Relaxed surfaces of KNbO3 (P2/c)

Miller indices refer to the conventional cell with roughly a = 8.7 Å, b = 5.1 Å, c = 16.2 Å, beta = 114.9°. A slab's termination, or an adsorbate's site, needn't be the most stable one. Unless it was free, the lattice is the bulk crystal's, which may come from another functional.

A (100) slab (32 K, 32 Nb and 96 O atoms), relaxed in r2SCAN:
160
Lattice="10.181 0 0 0 16.0134 0 0 0 31.3641" pbc="T T F"
K 5.924 1.66 7.83
K 9.347 9.667 7.83
K 2.629 5.124 8.87
K 2.462 13.131 8.87
K 7.763 5.113 9.001
K 7.508 13.12 9.001
O 5.287 5.834 9.148
O 9.984 13.841 9.148
O 0.197 5.854 9.168
O 4.894 13.861 9.168
O 3.18 7.796 9.424
O 8.323 7.836 9.385
O 1.91 15.802 9.424
O 6.949 15.843 9.385
O 9.487 0.779 9.544
O 5.785 8.786 9.544
O 4.409 0.779 9.556
O 0.681 8.785 9.556
O 7.244 2.682 9.781
O 8.027 10.688 9.781
O 2.242 2.769 9.859
O 2.849 10.776 9.859
Nb 4.789 7.195 10.202
Nb 0.301 15.202 10.202
Nb 9.89 7.169 10.273
Nb 5.381 15.175 10.273
Nb 2.823 1.245 10.543
Nb 2.268 9.252 10.543
Nb 7.955 1.223 10.565
Nb 7.316 9.23 10.565
O 3.77 5.984 11.479
O 8.811 5.952 11.458
O 1.321 13.991 11.479
O 6.461 13.958 11.458
K 0.546 3.956 11.736
O 1.197 7.246 11.681
O 6.299 7.311 11.656
K 4.545 11.963 11.736
O 3.893 15.253 11.681
O 8.973 15.317 11.656
O 1.311 0.646 11.817
O 6.419 0.597 11.827
K 5.572 3.952 11.759
O 8.852 8.603 11.827
O 3.78 8.653 11.817
K 9.699 11.958 11.759
O 3.856 1.924 12.058
O 8.925 1.986 12.053
O 1.235 9.93 12.058
O 6.346 9.993 12.053
Nb 2.729 6.711 12.941
Nb 7.787 6.722 12.939
Nb 2.361 14.718 12.941
Nb 7.484 14.728 12.939
Nb 4.942 0.774 13.272
Nb 10.035 0.809 13.263
Nb 0.149 8.781 13.272
Nb 5.237 8.816 13.263
O 2.144 5.198 13.687
O 7.152 5.222 13.672
O 2.946 13.205 13.687
O 8.12 13.228 13.672
O 4.234 7.229 14.02
O 9.313 7.174 14.011
O 0.856 15.235 14.02
O 5.958 15.18 14.011
O 3.381 0.089 14.124
O 8.465 0.122 14.108
O 1.709 8.095 14.124
O 6.806 8.129 14.108
O 0.44 2.171 14.238
O 4.65 10.178 14.238
O 5.546 2.124 14.252
O 9.725 10.131 14.252
K 2.962 2.97 14.886
K 8.023 3.005 14.854
K 2.129 10.976 14.886
K 7.249 11.012 14.854
K 0.445 5.59 15.661
K 5.536 5.676 15.703
K 4.645 13.597 15.661
K 9.736 13.683 15.703
K 2.158 0.255 16.51
K 7.219 0.29 16.478
K 2.933 8.261 16.51
K 8.052 8.297 16.478
O 4.635 1.136 17.112
O 9.741 1.089 17.126
O 0.456 9.142 17.112
O 5.531 9.096 17.126
O 6.8 3.171 17.24
O 8.472 11.178 17.24
O 1.716 3.138 17.256
O 9.325 4.038 17.344
O 3.375 11.144 17.256
O 5.947 12.045 17.344
O 4.223 4.093 17.354
O 0.868 12.1 17.354
O 2.061 6.045 17.693
O 7.235 6.069 17.677
O 3.03 14.052 17.693
O 8.037 14.075 17.677
Nb 0.147 2.451 18.101
Nb 5.239 2.486 18.093
Nb 4.944 10.458 18.101
Nb 10.032 10.493 18.093
Nb 2.697 4.545 18.425
Nb 7.82 4.556 18.423
Nb 2.394 12.552 18.425
Nb 7.452 12.562 18.423
O 1.256 1.274 19.311
O 6.325 1.336 19.306
O 3.835 9.28 19.311
O 8.946 9.343 19.306
O 8.87 2.614 19.548
O 3.762 2.663 19.537
O 6.401 10.621 19.548
O 1.329 10.67 19.537
K 0.482 7.315 19.605
K 5.636 7.311 19.628
K 4.609 15.322 19.605
K 9.635 15.317 19.628
O 1.208 3.956 19.708
O 6.288 4.02 19.683
O 3.882 11.963 19.708
O 8.984 12.027 19.683
O 3.72 5.315 19.906
O 8.86 5.283 19.885
O 1.37 13.322 19.906
O 6.411 13.289 19.885
Nb 2.226 2.037 20.799
Nb 7.358 2.015 20.821
Nb 2.865 10.044 20.799
Nb 7.913 10.022 20.821
Nb 4.8 4.098 21.092
Nb 0.291 12.105 21.092
Nb 9.88 4.071 21.162
Nb 5.392 12.078 21.162
O 7.939 0.491 21.505
O 7.332 8.497 21.505
O 2.937 0.578 21.583
O 2.154 8.585 21.583
O 0.694 2.481 21.82
O 5.772 2.481 21.808
O 4.396 10.487 21.82
O 9.5 10.488 21.808
O 8.271 3.471 21.94
O 7.001 11.478 21.94
O 3.232 3.43 21.98
O 1.858 11.437 21.98
O 0.197 5.432 22.216
O 5.287 5.412 22.196
O 4.894 13.439 22.216
O 9.984 13.419 22.196
K 2.673 6.154 22.363
K 2.418 14.16 22.363
K 7.719 6.142 22.494
K 7.552 14.149 22.494
K 4.257 1.6 23.534
K 0.834 9.606 23.534

A (001) slab (8 K, 8 Nb and 24 O atoms), relaxed in r2SCAN with the first 18 atoms held:
40
Lattice="5.0905 0 0 0 8.5481 0 0 0 30.3631" pbc="T T F"
O 1.268 2.758 12.082
O 1.79 5.326 12.108
O 0.359 8.496 12.697
O 4.293 4.925 12.962
Nb 2.779 3.743 13.057
K 2.867 7.551 13.092
O 3.827 2.128 13.276
O 2.156 3.94 14.719
K 0.647 1.527 15.182
K 0.343 5.801 15.182
O 2.156 7.661 15.644
O 3.827 0.926 17.087
K 2.867 4.05 17.271
Nb 2.779 7.858 17.306
O 4.293 6.676 17.401
O 0.359 3.106 17.667
O 1.268 0.295 18.281
O 1.79 6.276 18.255
K 0.08 2.641 7.72
O 2.764 2.119 8.236
O 1.25 3.98 9.688
K 2.19 7.185 9.848
O 0.738 1.224 9.991
Nb 2.312 2.352 9.957
O 4.719 6.224 10.327
O 3.251 0.787 10.907
O 3.83 3.346 10.868
Nb 0.205 4.794 11.195
Nb 4.872 1.341 11.757
Nb 4.872 1.712 18.606
Nb 0.205 6.808 19.168
O 3.251 2.267 19.456
O 3.83 8.256 19.496
O 4.719 5.377 20.036
Nb 2.312 0.701 20.406
O 0.738 1.83 20.372
K 2.19 4.416 20.516
O 1.249 7.622 20.675
O 2.764 0.934 22.127
K 0.08 0.413 22.643
